Relaxed surfaces of ZnSnTa2Ru4 (R-3m)

Miller indices refer to the conventional cell with roughly a = 4.4 Å, c = 21.6 Å. A slab's termination, or an adsorbate's site, needn't be the most stable one. Unless it was free, the lattice is the bulk crystal's, which may come from another functional.

A (0001) slab (8 Ru, 2 Sn, 4 Ta and 2 Zn atoms), relaxed in r2SCAN with the first 6 atoms held:
16
Lattice="4.4064 0 0 -2.2032 3.816 0 0 0 28.4136" pbc="T T F"
Ru 0 2.544 11.939
Ta 0 0 12.787
Ru 2.203 1.272 13.743
Sn 0 2.544 14.67
Ru 0 0 15.597
Ta 2.203 1.272 16.553
Sn 0 0 7.472
Ru 2.203 1.272 8.505
Ta 0 2.544 9.27
Ru 0 0 10.243
Zn 2.203 1.272 11.084
Ru 0 2.544 17.396
Zn 0 0 18.249
Ru 2.203 1.272 19.164
Ta 0 2.544 19.943
Ru 0 0 20.806

A (0001) slab (16 Ru, 4 Sn, 8 Ta and 4 Zn atoms), relaxed in r2SCAN:
32
Lattice="4.4064 0 0 0 7.632 0 0 0 29.3402" pbc="T T F"
Sn 0 0.068 7.436
Ru 2.203 1.241 8.494
Ru 0 5.207 8.493
Ta 2.203 6.354 9.302
Ta 0 2.529 9.37
Ru 0 0.003 10.236
Ru 2.203 3.805 10.169
Zn 2.203 1.272 11.085
Zn 0 5.081 11.073
Ru 0 2.543 11.933
Ru 2.203 6.369 11.927
Ta 0 0.001 12.795
Ta 2.203 3.826 12.756
Ru 0 5.08 13.738
Ru 2.203 1.28 13.752
Sn 0 2.55 14.68
Sn 2.203 6.354 14.66
Ru 2.203 3.824 15.602
Ru 0 7.624 15.589
Ta 2.203 1.271 16.545
Ta 0 5.078 16.584
Ru 0 2.535 17.413
Ru 2.203 6.361 17.407
Zn 0 0 18.256
Zn 2.203 3.823 18.267
Ru 2.203 1.269 19.104
Ru 0 5.099 19.171
Ta 0 2.55 20.038
Ta 2.203 6.375 19.971
Ru 0 0.031 20.846
Ru 2.203 3.697 20.848
Sn 2.203 1.204 21.904

A (11-20) slab (20 Ru, 5 Sn, 10 Ta and 5 Zn atoms), relaxed in r2SCAN:
40
Lattice="7.632 0 0 2.544 7.2201 0 0 0 23.7127" pbc="T T F"
Sn 5.088 3.61 7.03
Zn 0 0 7.328
Ru 5.125 0.913 7.566
Ta 2.549 1.731 7.574
Ru 7.6 2.657 7.557
Ru 2.576 4.563 7.557
Ta 7.627 5.49 7.574
Ru 5.051 6.307 7.566
Ta 6.363 1.76 9.614
Ru 3.829 2.684 9.617
Ru 6.347 4.536 9.617
Ta 3.813 5.46 9.614
Zn 3.816 0 9.673
Ru 1.28 0.875 9.659
Sn 1.272 3.61 9.662
Ru 8.896 6.345 9.659
Zn 0 0 11.856
Ru 5.093 0.881 11.856
Ta 2.561 1.726 11.856
Ru 7.636 2.684 11.856
Sn 5.088 3.61 11.856
Ru 2.54 4.536 11.856
Ta 7.615 5.494 11.856
Ru 5.083 6.339 11.856
Zn 3.816 0 14.04
Ru 1.28 0.875 14.054
Ta 6.363 1.76 14.099
Ru 3.829 2.684 14.096
Sn 1.272 3.61 14.051
Ru 6.347 4.536 14.096
Ta 3.813 5.46 14.099
Ru 8.896 6.345 14.054
Ru 5.125 0.913 16.147
Ta 2.549 1.731 16.139
Ta 7.627 5.49 16.139
Ru 5.051 6.307 16.147
Ru 7.6 2.657 16.156
Ru 2.576 4.563 16.156
Zn 0 0 16.384
Sn 5.088 3.61 16.683

A (01-18) slab (20 Ru, 5 Sn, 10 Ta and 5 Zn atoms), relaxed in r2SCAN:
40
Lattice="4.4064 0 0 0 12.4772 0 0 0 23.8605" pbc="T T F"
Sn 0 0.053 7.105
Zn 0 6.27 7.405
Ru 2.203 4.758 7.634
Ru 2.203 7.785 7.601
Ta 0 9.44 7.598
Ru 2.203 11.012 7.616
Ru 2.203 1.579 7.652
Ta 0 3.134 7.692
Ta 2.203 6.225 9.625
Ta 2.203 0.105 9.732
Ru 0 1.608 9.734
Zn 2.203 3.162 9.746
Ru 0 4.698 9.709
Ru 0 7.844 9.68
Sn 2.203 9.415 9.734
Ru 0 11.006 9.706
Zn 0 0.057 11.93
Ru 2.203 1.593 11.919
Ta 0 3.104 11.877
Ru 2.203 4.717 11.918
Sn 0 6.295 11.93
Ru 2.203 7.874 11.943
Ru 2.203 10.997 11.942
Ta 0 9.487 11.983
Ta 2.203 0.008 14.128
Sn 2.203 3.176 14.126
Zn 2.203 9.429 14.114
Ru 0 10.983 14.126
Ru 0 1.585 14.155
Ru 0 4.746 14.18
Ta 2.203 6.366 14.235
Ru 0 7.892 14.152
Ru 2.203 1.579 16.245
Ru 2.203 7.833 16.226
Ta 0 9.457 16.168
Ru 2.203 11.011 16.208
Ta 0 3.151 16.263
Ru 2.203 4.805 16.26
Zn 0 6.32 16.455
Sn 0 0.061 16.755

A (01-15) slab (32 Ru, 8 Sn, 16 Ta and 8 Zn atoms), relaxed in r2SCAN:
64
Lattice="4.4064 0 0 0 19.2437 0 0 0 26.3539" pbc="T T F"
Zn 0 19.144 7.6
Ru 0 8.02 7.965
Ru 2.203 17.709 7.998
Ta 2.203 6.596 8.437
Ta 0 16.195 8.403
Sn 2.203 3.436 8.519
Sn 0 13.052 8.503
Ru 0 5.052 8.697
Ru 2.203 14.66 8.698
Ru 0 2.05 9.266
Ru 2.203 11.663 9.296
Ta 2.203 0.485 9.488
Ta 0 10.072 9.55
Ru 2.203 8.6 9.95
Ru 0 18.182 10.001
Zn 0 7.094 10.382
Zn 2.203 16.699 10.386
Ru 2.203 5.564 10.712
Ru 0 15.177 10.71
Ta 0 4.079 11.042
Ta 2.203 13.707 11.027
Ru 2.203 2.598 11.372
Ru 0 12.192 11.375
Sn 0 1.037 11.74
Sn 2.203 10.665 11.751
Ru 0 9.131 12.066
Ru 2.203 18.75 12.073
Ta 2.203 7.526 12.44
Ta 0 17.157 12.45
Ru 0 6.074 12.811
Ru 2.203 15.681 12.819
Zn 2.203 4.578 13.182
Zn 0 14.198 13.172
Ru 0 3.095 13.535
Ru 2.203 12.702 13.543
Ta 2.203 1.619 13.904
Ta 0 11.25 13.914
Ru 0 0.026 14.28
Ru 2.203 9.645 14.288
Sn 0 8.111 14.603
Sn 2.203 17.739 14.614
Ru 2.203 6.584 14.979
Ru 0 16.178 14.982
Ta 0 5.069 15.327
Ta 2.203 14.697 15.312
Ru 2.203 3.599 15.644
Ru 0 13.212 15.642
Zn 0 2.076 15.968
Zn 2.203 11.682 15.972
Ru 2.203 0.594 16.353
Ru 0 10.176 16.403
Ta 2.203 8.704 16.804
Ta 0 18.291 16.866
Ru 0 7.113 17.058
Ru 2.203 16.725 17.088
Ru 0 4.116 17.656
Ru 2.203 13.724 17.657
Sn 0 15.34 17.835
Sn 2.203 5.724 17.851
Ta 0 12.18 17.917
Ta 2.203 2.581 17.951
Ru 0 1.067 18.356
Ru 2.203 10.756 18.389
Zn 2.203 18.876 18.754

A (11-23) slab (40 Ru, 10 Sn, 20 Ta and 10 Zn atoms), relaxed in r2SCAN:
80
Lattice="7.6552 0 0 2.5363 15.0519 0 0 0 25.4363" pbc="T T F"
Sn 5.138 13.298 7.407
Ru 4.035 0.516 7.896
Ru 5.315 8.005 7.939
Ta 5.235 2.928 8.231
Ta 6.437 10.373 8.172
Zn 7.834 7.72 8.318
Zn 6.498 0.114 8.385
Ru 6.401 5.473 8.402
Ru 7.651 12.868 8.389
Ru 7.562 2.535 8.922
Ru 8.813 10.102 8.912
Ta 1.139 4.977 9.122
Ta 2.441 12.498 9.085
Sn 2.517 2.191 9.221
Ru 2.504 7.277 9.347
Sn 3.736 9.689 9.255
Ru 3.817 14.802 9.281
Ru 3.869 4.491 9.778
Ru 5.114 11.97 9.816
Ta 5.108 6.878 10.123
Ta 6.433 14.393 10.076
Ru 5.124 1.71 10.38
Ru 6.375 9.221 10.379
Zn 6.367 4.098 10.665
Zn 7.643 11.619 10.669
Ru 7.635 6.447 10.877
Ru 8.932 13.963 10.89
Ta 7.612 1.262 11.14
Ta 8.883 8.796 11.103
Ru 1.276 3.657 11.36
Ru 2.564 11.191 11.375
Sn 2.585 6.021 11.672
Sn 3.868 13.561 11.659
Ru 2.594 0.913 11.889
Ru 3.86 8.43 11.918
Ta 3.877 3.227 12.173
Ta 5.157 10.729 12.198
Ru 5.143 5.594 12.488
Ru 6.415 13.119 12.48
Zn 5.119 0.427 12.718
Zn 6.387 7.953 12.718
Ru 7.631 10.312 12.948
Ru 6.359 2.788 12.956
Ta 7.617 5.177 13.239
Ta 8.897 12.68 13.263
Ru 1.259 7.477 13.519
Ru 10.18 14.994 13.547
Sn 1.251 2.345 13.777
Sn 2.534 9.886 13.764
Ru 2.555 4.715 14.062
Ru 3.843 12.25 14.076
Ta 3.891 7.11 14.333
Ta 5.162 14.645 14.297
Ru 3.842 1.944 14.546
Ru 5.139 9.459 14.559
Zn 5.131 4.288 14.768
Zn 6.407 11.808 14.771
Ru 6.399 6.685 15.057
Ru 7.65 14.197 15.056
Ta 7.666 9.029 15.314
Ta 6.341 1.513 15.36
Ru 7.66 3.936 15.62
Ru 8.905 11.416 15.658
Ru 2.615 8.63 16.089
Ru 1.302 1.105 16.155
Sn 1.383 6.217 16.181
Sn 2.602 13.715 16.215
Ta 3.979 10.93 16.314
Ta 2.678 3.408 16.351
Ru 3.961 5.805 16.524
Ru 5.212 13.372 16.515
Ru 5.123 3.039 17.047
Ru 6.373 10.433 17.035
Zn 3.74 0.741 17.051
Zn 4.94 8.186 17.119
Ta 7.539 12.978 17.206
Ta 6.337 5.534 17.265
Ru 6.203 0.339 17.541
Ru 7.459 7.901 17.497
Sn 7.636 2.609 18.029

A (12-38) slab (36 Ru, 9 Sn, 18 Ta and 9 Zn atoms), relaxed in r2SCAN with the first 32 atoms held:
72
Lattice="8.8328 0 0 -4.3964 10.7974 0 0 0 26.3458" pbc="T T F"
Ta 2.184 8.981 11.232
Ru 2.252 0.917 11.28
Ru 6.63 0.901 11.258
Zn 2.238 3.609 11.269
Sn 6.655 3.609 11.269
Ru -2.153 6.316 11.28
Ru 2.224 6.3 11.258
Ta -2.104 9.033 11.306
Ta 4.382 1.784 12.505
Ru 4.432 4.502 12.531
Zn 0.04 7.209 12.542
Sn 4.456 7.209 12.542
Ru 0.026 9.901 12.531
Ta 0.094 1.837 12.579
Ru 0.054 4.518 12.553
Ru 4.481 9.917 12.553
Zn 2.238 0.012 13.815
Sn 6.655 0.012 13.815
Ru 2.224 2.704 13.804
Ru 6.679 2.72 13.826
Ta 2.184 5.385 13.778
Ru -2.144 8.118 13.826
Ru 2.234 8.102 13.804
Ta -2.104 5.437 13.852
Ru 0.054 0.921 15.099
Ru 4.432 0.905 15.076
Zn 0.04 3.613 15.088
Sn 4.456 3.613 15.088
Ru 0.026 6.304 15.077
Ru 4.481 6.32 15.099
Ta -0.014 8.985 15.051
Ta 4.53 9.037 15.125
Sn 0.033 3.602 7.432
Ru 4.423 0.933 7.646
Zn 4.422 3.577 7.575
Ru 0.081 6.292 7.718
Ta 0.058 8.922 7.773
Sn -2.376 7.13 8.449
Zn 2.37 7.148 8.639
Ta 6.501 1.745 8.773
Ta 2.323 1.815 8.834
Ru 6.651 4.434 8.757
Ru 2.226 4.48 8.788
Ru 2.149 9.825 8.845
Ru -2.046 9.837 8.869
Sn -4.368 10.789 9.754
Ta 4.384 5.427 9.882
Ru 0.038 2.661 10.006
Ru 4.416 2.692 10.005
Ta 0.071 5.402 10.018
Ru 4.444 8.101 9.999
Ru 0.041 8.065 10.052
Zn 0.046 10.796 10.073
Ta 2.228 1.852 16.313
Zn -2.158 7.221 16.282
Ru -2.156 9.968 16.302
Ru 2.218 4.545 16.384
Ru 6.704 4.493 16.385
Ru 2.267 9.908 16.362
Ta 6.729 1.823 16.464
Sn 2.251 7.214 16.645
Ru 0.101 2.649 17.532
Ta -0.05 5.41 17.454
Ta 4.623 5.471 17.518
Ru -0.084 8.204 17.489
Ru 4.583 8.19 17.512
Ru 4.425 2.724 17.556
Zn 8.718 0.025 17.723
Sn 4.7 0.067 17.955
Ru 2.189 0.943 18.582
Ta -2.197 9.153 18.585
Ru -2.145 6.302 18.697

A (11-26) slab (24 Ru, 6 Sn, 12 Ta and 6 Zn atoms), relaxed in r2SCAN:
48
Lattice="7.632 0 0 2.544 8.4585 0 0 0 27.0989" pbc="T T F"
Ru 5.13 7.867 7.773
Ta 0.167 0.084 8.217
Ru 5.037 0.737 8.554
Sn 3.877 5.669 8.65
Zn 2.581 1.758 8.776
Ru 9.051 6.694 9.428
Ru 7.686 2.218 9.457
Ta 5.102 2.936 9.816
Ta 6.373 7.357 9.854
Ru 2.576 3.878 10.245
Ru 3.885 8.127 10.331
Sn 7.594 4.682 10.443
Zn 6.371 0.42 10.82
Ru 3.82 1.155 11.196
Ru 5.084 5.439 11.203
Ta 1.298 1.923 11.669
Ta 2.554 6.246 11.664
Ru 6.347 2.75 12.112
Ru 7.626 6.962 12.164
Sn 3.791 3.524 12.607
Zn 5.098 7.711 12.66
Ru 8.847 4.311 13.044
Ru 0.031 0.026 13.077
Ta 5.102 0.75 13.544
Ta 6.346 5.114 13.555
Ru 3.785 5.838 14.022
Ru 2.601 1.553 14.055
Zn 8.894 6.611 14.439
Sn 7.657 2.34 14.492
Ru 6.366 7.361 14.935
Ru 5.101 3.114 14.987
Ta 2.518 3.941 15.43
Ta 3.806 8.077 15.435
Ru 6.364 0.425 15.896
Ru 7.628 4.709 15.903
Zn 5.077 5.444 16.279
Sn 3.854 1.182 16.656
Ru 2.475 6.195 16.768
Ru 1.24 1.986 16.854
Ta 7.619 6.965 17.245
Ta 6.346 2.928 17.283
Ru 3.762 3.646 17.642
Ru 4.941 7.629 17.671
Zn 1.235 4.106 18.323
Sn 7.571 0.195 18.449
Ru 6.411 5.127 18.545
Ta 3.649 5.78 18.882
Ru 8.862 6.456 19.326

A (1 0 -1 16) slab (36 Ru, 9 Sn, 18 Ta and 9 Zn atoms), relaxed in r2SCAN with the first 32 atoms held:
72
Lattice="4.4064 0 0 0 21.5949 0 0 0 26.3609" pbc="T T F"
Ta 2.203 19.835 11.204
Ru 2.203 0.921 11.256
Zn 2.203 3.613 11.278
Ru 2.203 6.304 11.299
Ru 2.203 11.703 11.3
Sn 2.203 14.41 11.278
Ru 2.203 17.118 11.255
Ta 2.203 8.985 11.351
Ta 0 1.837 12.48
Ru 0 4.518 12.532
Ru 0 20.714 12.531
Zn 0 7.209 12.553
Ru 0 9.901 12.575
Ta 0 12.582 12.627
Ru 0 15.299 12.576
Sn 0 18.007 12.553
Sn 2.203 0.008 13.829
Ru 2.203 2.716 13.807
Ta 2.203 5.433 13.755
Ru 2.203 8.114 13.807
Zn 2.203 10.806 13.829
Ru 2.203 13.497 13.851
Ta 2.203 16.178 13.903
Ru 2.203 18.896 13.852
Ta 0 9.03 15.031
Ru 0 0.897 15.128
Sn 0 3.605 15.105
Ru 0 6.312 15.082
Ru 0 11.71 15.083
Zn 0 14.402 15.105
Ru 0 17.094 15.127
Ta 0 19.775 15.179
Sn 0 3.626 7.477
Zn 0 14.423 7.545
Ru 0 0.888 7.638
Ru 0 17.045 7.639
Ta 0 19.785 7.709
Sn 2.203 7.107 8.593
Zn 2.203 17.972 8.604
Ta 2.203 1.788 8.75
Ru 2.203 15.256 8.716
Ru 2.203 20.66 8.748
Ta 2.203 12.565 8.841
Ru 2.203 4.441 8.855
Ru 2.203 9.816 8.918
Sn 0 10.759 9.832
Ta 0 16.22 9.889
Ta 0 5.421 10.005
Ru 0 8.042 10.034
Ru 0 13.463 9.956
Ru 0 18.923 9.974
Zn 0 0.024 10.052
Ru 0 2.67 10.07
Zn 2.203 17.983 16.324
Ru 2.203 9.983 16.351
Ta 2.203 12.623 16.351
Ru 2.203 15.31 16.359
Ru 2.203 20.677 16.399
Ta 2.203 1.809 16.478
Ru 2.203 4.515 16.455
Sn 2.203 7.244 16.567
Ta 0 5.442 17.479
Ru 0 8.212 17.453
Ru 0 13.551 17.516
Ta 0 16.239 17.524
Ru 0 2.622 17.624
Ru 0 18.908 17.635
Sn 0 10.89 17.82
Zn 0 21.555 17.77
Ru 2.203 0.889 18.696
Ta 2.203 19.731 18.671
Ru 2.203 17.187 18.76

A (10-10) slab (36 Ru, 9 Sn, 18 Ta and 9 Zn atoms), relaxed in r2SCAN:
72
Lattice="4.4064 0 0 0 21.6602 0 0 0 25.0761" pbc="T T F"
Sn 0 10.9 7.233
Zn 0 0.09 7.499
Ru 0 2.692 7.616
Ru 0 13.54 7.604
Ru 0 19.12 7.619
Ta 0 5.577 7.681
Ru 0 8.219 7.655
Ta 0 16.217 7.675
Sn 2.203 18.086 8.453
Zn 2.203 7.241 8.592
Ta 2.203 1.772 8.721
Ru 2.203 4.594 8.697
Ru 2.203 9.906 8.689
Ta 2.203 12.665 8.661
Ru 2.203 15.339 8.72
Ru 2.203 20.851 8.775
Sn 0 3.603 10.035
Ru 0 6.353 10.003
Ta 0 9.014 9.962
Ru 0 11.761 9.969
Zn 0 14.434 10.028
Ru 0 17.128 9.961
Ta 0 19.957 9.957
Ru 0 0.887 10.061
Sn 2.203 10.822 11.225
Ru 2.203 13.545 11.232
Ru 2.203 18.951 11.246
Ru 2.203 2.686 11.287
Ta 2.203 5.49 11.279
Ru 2.203 8.084 11.274
Ta 2.203 16.196 11.268
Zn 2.203 21.651 11.295
Ru 0 4.541 12.538
Zn 0 7.22 12.538
Ru 0 9.899 12.539
Ta 0 12.718 12.514
Ru 0 15.332 12.497
Sn 0 18.05 12.538
Ta 0 1.722 12.562
Ru 0 20.768 12.579
Ru 2.203 0.895 13.844
Ru 2.203 6.356 13.802
Ta 2.203 8.95 13.797
Ru 2.203 11.754 13.789
Zn 2.203 14.449 13.781
Ru 2.203 17.149 13.83
Ta 2.203 19.905 13.808
Sn 2.203 3.619 13.851
Zn 0 0.006 15.048
Sn 0 10.837 15.041
Ru 0 13.553 15.015
Ru 0 2.679 15.107
Ta 0 5.426 15.114
Ru 0 8.087 15.073
Ta 0 16.143 15.119
Ru 0 18.973 15.115
Ru 2.203 15.249 16.301
Ta 2.203 1.775 16.415
Ru 2.203 4.534 16.387
Ru 2.203 9.847 16.379
Ta 2.203 12.668 16.355
Ru 2.203 20.762 16.356
Zn 2.203 7.199 16.484
Sn 2.203 18.014 16.623
Ru 0 6.221 17.421
Ta 0 8.864 17.395
Ta 0 19.883 17.401
Ru 0 0.9 17.472
Ru 0 11.748 17.46
Ru 0 16.98 17.457
Zn 0 14.35 17.577
Sn 0 3.54 17.843
